Relaxed surfaces of Y2Bi2O7 (P21)

Miller indices refer to the conventional cell with roughly a = 8.5 Å, b = 5.6 Å, c = 14.0 Å, beta = 98.4°. A slab's termination, or an adsorbate's site, needn't be the most stable one. Unless it was free, the lattice is the bulk crystal's, which may come from another functional.

A (10-1) slab (16 Bi, 56 O and 16 Y atoms), relaxed in r2SCAN with the first 34 atoms held:
88
Lattice="5.5558 0 0 0 15.1359 0 0 0 29.9741" pbc="T T F"
O 1.438 4.056 12.162
O 3.726 13.119 12.231
Y 3.411 2.943 12.416
O 4.684 0.868 12.455
Bi 2.969 14.881 12.89
O 1.758 6.635 13.371
Bi 0.303 9.181 13.356
O 4.38 7.247 13.548
O 1.488 11.06 13.635
O 1.145 14.304 13.704
O 4.222 10.649 13.886
O 2.44 1.615 14.012
Y 0.22 5.195 13.99
O 4.355 3.525 14.325
Y 5.476 12.504 14.383
Bi 0.265 1.071 14.526
O 4.059 14.354 14.712
O 1.281 8.78 15.262
Bi 3.043 6.927 15.448
O 1.577 4.473 15.649
Y 2.698 10.629 15.591
Y 2.998 2.803 15.984
O 5.217 6.383 15.962
O 1.444 12.484 16.088
O 3.923 8.83 16.27
O 4.266 12.073 16.339
O 1.603 0.751 16.426
O 4.536 1.362 16.604
Bi 3.081 13.953 16.618
Bi 0.191 8.253 17.084
O 1.906 7.13 17.519
Y 0.633 5.055 17.558
O 0.948 10.015 17.743
O 4.216 3.942 17.812
O 1.353 12.384 7.774
Bi 3.056 10.321 7.903
O 2.302 8.205 8.303
Bi 3.342 2.242 8.529
O 5.118 9.9 8.454
O 1.63 1.039 8.687
O 5.073 5.238 8.708
Y 3.154 6.251 8.81
O 3.919 12.356 8.812
Y 2.531 14.054 8.751
O 4.236 0.311 8.932
O 2.2 4.096 9.268
Bi 0.233 11.799 9.396
O 2.044 10.584 9.796
Y 0.753 8.617 9.905
O 4.348 7.444 10.326
O 0.982 13.58 10.285
O 4.776 2.738 10.358
Bi 0.446 4.532 10.382
Y 0.22 0.608 10.46
O 1.625 6.464 10.45
O 5.199 10.635 11.084
O 2.242 0.935 11.379
O 2.249 8.857 11.796
O 4.368 5.075 11.853
Bi 3.149 6.952 11.935
Y 3.078 11.021 11.917
Bi 0.371 1.045 18.039
O 1.59 2.922 18.121
Y 0.3 12.113 18.057
O 5.027 14.276 18.178
O 5.02 7.063 18.595
O 2.421 12.498 18.89
O 4.402 1.534 19.524
Y 2.998 7.389 19.514
O 1.57 0.554 19.648
Bi 3.224 3.465 19.592
O 1.998 5.259 19.616
O 3.759 9.554 19.689
Y 3.531 14.517 20.069
O 4.822 12.549 20.178
Bi 3.011 11.335 20.578
O 4.977 3.902 20.706
O 1.458 7.686 21.042
Y 0.376 1.747 21.164
Y 5.309 9.079 21.223
O 1.141 10.777 21.162
O 2.296 2.76 21.266
O 4.408 6.958 21.287
Bi 0.564 5.755 21.445
O 2.34 13.234 21.52
O 5.08 14.928 21.671
Bi 0.278 12.813 22.071
O 4.131 10.749 22.2

A (101) slab (16 Bi, 56 O and 16 Y atoms), relaxed in r2SCAN with the first 36 atoms held:
88
Lattice="5.5558 0 0 0 17.1969 0 0 0 28.3103" pbc="T T F"
O 2.205 8.017 11.704
Y 0.237 15.073 11.759
O 2.245 16.076 11.782
Y 2.698 12.217 11.916
O 4.216 5.994 12.169
Bi 0.303 9.564 12.159
Y 2.998 3.846 12.328
O 4.684 17.019 12.4
O 2.44 1.548 12.462
Bi 0.265 1.75 13.183
O 1.559 5.719 13.207
Bi 3.118 7.221 13.436
O 1.281 11.065 13.401
O 0.948 13.836 13.461
Bi 2.969 16.882 13.596
O 3.923 11.981 13.825
O 4.536 3.725 13.891
O 4.38 8.835 13.961
O 1.603 3.283 14.35
O 1.758 8.393 14.419
O 1.145 0.137 14.485
Bi 0.191 12.433 14.714
O 3.726 15.479 14.849
O 4.059 1.053 14.91
Bi 0.34 4.897 14.874
O 4.337 6.399 15.104
Bi 3.043 10.368 15.128
O 5.217 10.57 15.848
O 1.906 12.296 15.911
Y 0.22 8.272 15.982
O 1.438 6.124 16.141
Bi 3.081 2.554 16.151
Y 5.476 17.098 16.394
O 5.023 13.238 16.528
O 4.983 4.101 16.606
Y 3.015 14.242 16.552
O 1.748 3.973 7.717
Bi 0.035 8.473 7.889
O 4.285 10.049 8.227
O 1.414 9.895 8.309
Bi 0.391 17.06 8.265
O 4.246 13.141 8.384
O 4.454 1.388 8.548
Bi 2.775 5.207 8.843
O 2.416 16.11 8.843
O 2.031 7.065 9.021
O 4.759 5.164 9.146
Y 0.13 3.008 9.281
Y 0.027 11.553 9.291
O 1.39 1.229 9.55
Bi 3.275 14.442 9.522
Y 2.96 9.264 9.816
O 4.925 15.997 9.807
O 5.092 8.064 9.947
O 1.538 13.498 10.284
Y 3.333 0.648 10.42
O 1.718 4.544 10.527
O 1.524 10.727 10.779
O 4.386 2.771 10.992
Y 0.49 6.416 11.006
O 4.271 10.787 10.987
O 4.168 13.718 11.233
O 1.391 15.597 17.077
O 1.493 1.331 17.323
Y 3.268 5.702 17.304
O 1.608 9.347 17.319
O 4.302 1.391 17.531
O 4.496 7.574 17.784
Y 0.555 11.47 17.89
O 4.316 15.817 18.027
O 2.314 4.054 18.363
Y 0.182 2.854 18.494
O 2.147 13.318 18.503
O 4.168 10.889 18.761
Bi 0.497 14.873 18.788
Y 2.805 0.565 19.019
Y 2.908 9.11 19.029
O 1.981 6.954 19.165
O 4.809 5.053 19.289
Bi 5.553 6.911 19.467
O 5.194 13.205 19.467
O 1.676 10.731 19.762
O 1.468 16.174 19.927
O 4.192 2.223 20.001
Bi 3.168 12.255 20.045
O 1.507 2.069 20.083
Bi 2.813 3.645 20.422
O 4.526 8.145 20.594

A (001) slab (8 Bi, 28 O and 8 Y atoms), relaxed in r2SCAN with the first 17 atoms held:
44
Lattice="5.5558 0 0 0 8.4072 0 0 0 28.1358" pbc="T T F"
O 1.438 2.613 11.839
Bi 0.34 0.862 12.052
O 4.536 7.777 12.392
Y 3.411 3.315 12.739
O 1.603 7.876 13.021
O 2.44 5.324 13.264
Bi 0.265 6.02 13.538
O 4.983 1.761 13.732
O 4.684 4.231 14.601
Bi 3.081 0.464 14.69
O 2.245 3.17 14.979
O 4.059 6.975 15.136
Bi 2.969 5.102 15.433
O 1.145 6.084 15.609
Y 0.237 2.545 15.765
O 1.444 0.607 16.245
O 4.266 1.009 16.51
O 2.044 0.007 7.763
Bi 3.049 4.389 7.991
O 4.343 2.616 8.334
O 4.892 5.242 8.547
Y 0.583 7.141 8.791
O 1.858 2.798 8.996
Bi 3.072 1.113 9.155
O 1.904 5.51 9.645
O 4.242 7.871 9.593
Y 0.125 3.7 10.018
O 1.551 0.009 10.432
O 4.347 1.968 10.96
Y 3.062 6.623 11.337
O 4.471 4.837 11.504
Y 5.415 7.428 16.943
O 3.898 5.255 17.199
O 1.139 3.413 17.779
Y 2.66 0.983 18.214
O 1.25 6.81 18.682
O 4.041 7.739 18.825
O 3.729 2.754 19.035
Y 2.7 4.984 18.996
O 0.818 1.175 19.573
Bi 0.099 3.137 19.561
O 4.614 5.163 20.003
Bi 5.454 7.143 20.237
O 1.497 4.076 20.635

A (113) slab (32 Bi, 112 O and 32 Y atoms), relaxed in r2SCAN with the first 69 atoms held:
176
Lattice="10.0771 0 0 -2.5411 20.3161 0 0 0 27.7098" pbc="T T F"
O 6.773 12.432 11.589
O 4.966 19.252 11.61
O 8.559 5.955 11.802
O 4.51 14.304 11.773
O 5.172 1.713 12.011
O 5.683 8.979 12.031
O 3.638 11.096 11.991
Bi 3.142 18.409 12.141
O -0.988 20.003 12.145
Y 9.355 3.8 12.194
Bi 2.509 5.348 12.235
O 1.47 17.146 12.168
Y 9.333 0.035 12.423
Y 2.364 1.775 12.438
Y 7.508 10.152 12.37
Bi 3.688 8.978 12.492
Bi 6.44 6.7 12.561
O 1.622 9.158 12.616
Bi 2.335 15.001 12.688
Y -0.051 7.622 12.801
Y 1.316 11.604 12.83
Bi 5.004 12.63 12.842
Y -1.656 13.626 12.863
Bi 5.715 3.382 13.026
O 4.154 6.98 13.005
O -0.941 11.539 12.958
Y -0.549 17.935 13.024
Bi 6.224 16.305 13.058
O 0.229 1.944 13.239
O 3.552 3.674 13.161
O 4.104 16.776 13.232
O 7.247 18.304 13.337
O 0.378 5.351 13.53
O 0.556 13.76 13.451
O 7.727 3.348 13.672
O 3.146 13.073 13.75
O 8.27 8.546 13.769
O -1.134 15.914 13.807
O 6.258 13.96 13.903
O 5.86 11.097 13.954
O 2.85 19.146 14.008
O 5.822 5.262 14.246
O 8.415 0.191 14.482
O 2.839 1.364 14.63
O 3.71 9.01 14.715
O 1.903 15.83 14.737
O 5.496 2.533 14.929
O 1.447 10.882 14.9
O 0.575 7.674 15.118
O -0.432 18.607 15.138
O 2.619 5.558 15.157
Y 6.292 0.378 15.321
O -1.593 13.724 15.295
Bi 0.079 14.987 15.268
O 6.026 16.581 15.271
Bi 9.523 1.926 15.362
Y 4.445 6.73 15.497
Bi 0.625 5.556 15.619
Y 3.728 16.929 15.55
Y 6.837 18.669 15.565
Bi 3.377 3.278 15.688
O 8.636 5.737 15.743
Bi -0.728 11.579 15.815
Y 6.963 4.2 15.927
Y 8.33 8.182 15.956
Bi 1.941 9.208 15.969
Y 5.358 10.204 15.989
O 1.091 3.558 16.132
O 6.073 8.117 16.084
O 1.445 20.193 8.088
O 7.097 17.267 8.246
O 4.39 6.898 8.286
O 0.604 19.193 8.325
O 0.481 2.142 8.449
O 0.956 5.411 8.593
O 8.877 7.626 8.622
O 2.44 13.016 8.647
O 7.028 1.303 8.739
O -1.392 12.516 8.698
O -0.21 15.719 8.683
O 1.549 9.33 8.828
O 4.344 3.132 8.978
Y 2.337 7.232 9.082
O 6.412 14.45 9.143
Y 2.142 3.48 9.244
Bi 5.556 8.485 9.277
Bi -0.615 9.645 9.295
O 4.827 12.202 9.28
Bi 8.81 1.912 9.352
Y 5.197 5.104 9.409
Y 0.474 13.578 9.402
Bi 5.41 18.132 9.39
Bi 6.845 12.383 9.496
Y 3.956 14.413 9.537
Bi 7.966 15.957 9.542
O 3.706 16.741 9.487
Y 2.773 11.04 9.625
Y 5.011 1.198 9.792
O 8.581 4.062 9.828
Bi -0.687 6.031 9.766
Y 1.351 17.005 9.771
O 7.189 10.374 9.915
Bi -0.895 19.757 9.965
O 7.139 20.163 9.999
O 2.733 1.274 10.229
O 3.23 5.344 10.174
O 6.377 6.882 10.253
O 3.637 8.729 10.341
O 1.887 14.982 10.403
O -0.773 17.682 10.586
O 2.146 19.214 10.554
O 1.06 11.817 10.671
O 6.442 16.892 10.771
O 0.93 6.819 10.879
O -1.353 14.618 10.934
O -0.924 9.017 11.24
O 8.492 1.88 11.33
O 1.389 3.549 11.313
O 5.859 4.738 11.516
Bi 3.244 12.864 16.14
Y 6.392 14.347 16.056
O 0.496 0.267 16.207
Bi 0.053 20.286 16.156
O 1.037 13.488 16.443
O 4.134 14.924 16.498
O 4.622 18.842 16.464
O 7.57 10.419 16.649
O 5.493 12.438 16.55
O 7.377 1.89 16.771
O 5.097 4.918 16.837
O 2.081 20.223 16.792
O 2.88 7.687 16.894
O 3.207 10.54 16.975
O -0.36 15.994 17.031
O 0.165 9.54 17.147
O 2.826 1.85 17.376
O 2.843 17.056 17.628
O 7.18 18.303 17.731
O 0.782 5.686 17.789
O -1.017 12.414 17.823
O 7.599 4.314 18.143
O -0.247 19.518 18.155
O 7.976 7.517 18.302
O 6.448 14.853 18.324
Y 1.563 3.35 18.452
Bi 7.123 11.612 18.503
O 3.096 13.023 18.528
Bi 3.948 18.649 18.489
O -0.137 1.928 18.574
O 5.409 10.036 18.608
Y 0.807 13.355 18.65
Y 3.702 15.158 18.633
Y 0.668 17.162 18.573
Bi 7.571 2.108 18.839
Y 2.576 6.84 18.824
Bi 7.111 16.675 18.834
O 4.725 6.976 18.902
Y 4.058 0.781 18.964
Y 5.238 4.764 19.002
O 5.422 2.466 19.104
Y 3.293 10.708 19.091
O 4.863 20.268 19.233
Bi 0.697 0.147 19.338
O 3.039 4.694 19.292
Bi 8.617 5.757 19.275
O 1.608 15.315 19.297
Bi 0.061 9.556 19.373
O 5.07 17.014 19.408
O 1.116 11.355 19.542
O 2.157 18.938 19.469
Bi 6.279 8.171 19.591
O 2.358 8.852 19.634
O 8.134 10.262 19.723
O -1.28 16.84 19.869
O 2.21 1.44 19.96
O 6.807 5.874 20.282

A (21-2) slab (32 Bi, 112 O and 32 Y atoms), relaxed in r2SCAN with the first 74 atoms held:
176
Lattice="13.9338 0 0 3.8771 14.631 0 0 0 27.6662" pbc="T T F"
O 6.682 4.718 11.575
O 17.026 13.89 11.563
Bi 1.842 2.94 11.677
Bi 8.982 3.781 11.805
O 12.159 8.79 11.754
Y 12.353 1.389 11.863
Bi 12.948 5.062 11.939
O 16.212 10.585 11.932
O 13.71 12.834 11.906
Y 5.563 2.766 12.16
Bi 6.497 6.736 12.175
O 5.396 11.432 12.166
Y 2.568 6.056 12.318
Y 10.415 7.524 12.281
Y 8.997 0.338 12.435
Y 14.333 8.961 12.356
Y 5.223 13.726 12.497
O 1.147 1.302 12.649
O 3.585 3.752 12.552
O 8.481 6.547 12.639
Bi 4.126 9.8 12.599
O 11.065 13.587 12.568
O 7.707 2.174 12.705
Bi 11.729 11.442 12.749
O 4.629 0.86 12.811
Y 7.588 10.603 12.785
O 6.027 8.783 12.903
Bi 15.634 12.739 12.926
Bi 9.018 13.533 12.927
O 14.934 4.325 13.005
O 12.207 3.289 13.115
O 2.651 8.268 13.248
O 11.141 0.216 13.366
O 7.126 12.872 13.538
O 11.634 5.972 13.592
O 9.574 11.451 13.554
O 13.814 10.588 13.736
O 9.346 4.099 13.93
O 6.33 6.484 14.268
O 10.425 8.269 14.417
O 4 13.589 14.374
O 5.77 3.113 14.457
O 14.068 7.853 14.552
O 4.307 10.321 14.602
O 8.718 0.433 14.703
O 2.252 5.892 14.715
Bi 11.345 4.114 14.817
Bi 4.551 4.955 14.945
O 7.728 9.964 14.894
Y 7.922 2.563 15.003
O 9.28 14.008 15.046
Bi 8.517 6.236 15.079
O 11.782 11.759 15.072
Y 1.133 3.94 15.3
Bi 16 7.91 15.314
O 14.899 12.606 15.306
Y 5.984 8.698 15.421
Y 12.071 7.23 15.458
Y 9.902 10.135 15.496
Y 10.849 0.269 15.637
Y 4.566 1.512 15.575
O 2.758 0.13 15.708
O 13.088 4.926 15.692
Bi 13.629 10.974 15.738
O 10.65 2.476 15.789
O 3.277 3.348 15.845
O 4.051 7.721 15.779
Y 3.157 11.777 15.925
Bi 7.298 12.616 15.888
O 14.132 2.034 15.951
O 15.53 9.957 16.043
Bi 0.711 0.076 16.067
O 10.503 5.499 16.145
Bi 11.203 13.914 16.066
O 4.022 2.073 7.693
O 1.593 4.005 7.988
O 12.68 11.463 8.179
Bi 6.145 1.629 8.341
O 0.797 0.797 8.353
Bi 13.653 2.696 8.542
O 10.929 3.549 8.467
O 7.341 12.652 8.539
O 4.802 5.364 8.559
O 13.47 8.177 8.599
O 8.836 5.636 8.661
Y 2.942 0.248 8.791
O 4.092 11.781 8.831
Bi 3.44 3.765 8.853
O 2.61 7.829 8.938
O 9.865 10.23 8.856
Bi 10.82 5.506 9.117
Y 14.71 6.663 9.135
Y 9.983 1.734 9.227
O 9.224 14.569 9.183
Y 6.923 4.81 9.34
O 12.87 5.323 9.267
O 15.452 12.528 9.337
O 7.978 2.761 9.389
Bi 8.61 8.645 9.428
O 6.692 9.793 9.374
Y 9.572 12.298 9.416
Y 17.263 13.874 9.367
Y 4.598 7.547 9.49
Y 12.092 9.469 9.478
O 12.144 1.097 9.559
Bi 16.114 10.285 9.56
O 10.633 7.568 9.694
Bi 5.928 11.643 9.678
O 5.378 3.037 9.793
Bi 13.397 12.427 9.76
O 12.925 14.442 9.776
O 2.862 2.03 10.148
O 6.766 6.992 10.125
O 5.567 13.677 10.304
O 2.336 4.746 10.434
O 14.066 10.366 10.48
O 11.472 11.777 10.533
O 4.193 9.414 10.588
O 13.861 2.938 10.7
O 10.774 5.265 11.18
O 8.413 12.37 11.261
O 10.216 1.958 11.387
O 14.756 6.968 11.387
O 8.81 9.124 11.486
O 4.497 6.703 11.59
O 7.771 4.471 16.316
O 12.242 9.421 16.386
O 6.692 1.424 16.51
O 7.405 7.371 16.613
O 5.164 12.452 16.644
O 16.662 14.037 16.758
O 5.05 5.361 17.025
O 9.325 11.624 16.976
O 15.464 7.631 17.32
O 9.6 0.05 17.478
O 1.243 4.472 17.488
O 5.583 9.119 17.632
O 13.764 11.407 17.754
O 12.241 7.035 17.887
O 9.943 8.801 17.876
O 4.27 1.502 18.03
O 0.945 0.433 18.128
Bi 6.931 5.218 18.058
O 16.952 11.465 18.111
Y 3.383 3.823 18.16
Bi 4.266 7.463 18.216
O 7.276 13.117 18.209
Y 13.936 2.676 18.346
Y 10.713 5.055 18.295
Bi 11.893 9.184 18.445
Y 15.488 9.73 18.375
Y 7.804 8.354 18.5
O 10.586 13.806 18.452
Bi 14.243 6.11 18.614
Y 5.487 11.366 18.634
Y 6.514 1.404 18.664
O 9.85 3.143 18.779
O 8.693 6.038 18.803
O 6.081 3.596 18.915
O 12.763 4.485 18.899
O 12.265 1.346 19.041
O 3.237 5.891 18.974
Bi 9.067 11.991 18.981
Y 12.632 13.006 18.995
O 6.099 6.867 19.131
O 7.48 10.411 19.116
Bi 16.873 13.543 19.076
Bi 2.764 0.443 19.246
Bi 10.204 1.182 19.18
O 1.982 2.569 19.307
O 3.329 8.877 19.294
O 11.393 11.015 19.268
O 13.669 8.945 19.391
O 8.299 0.821 19.854
O 4.795 12.892 19.914
O 14.43 13.851 19.943
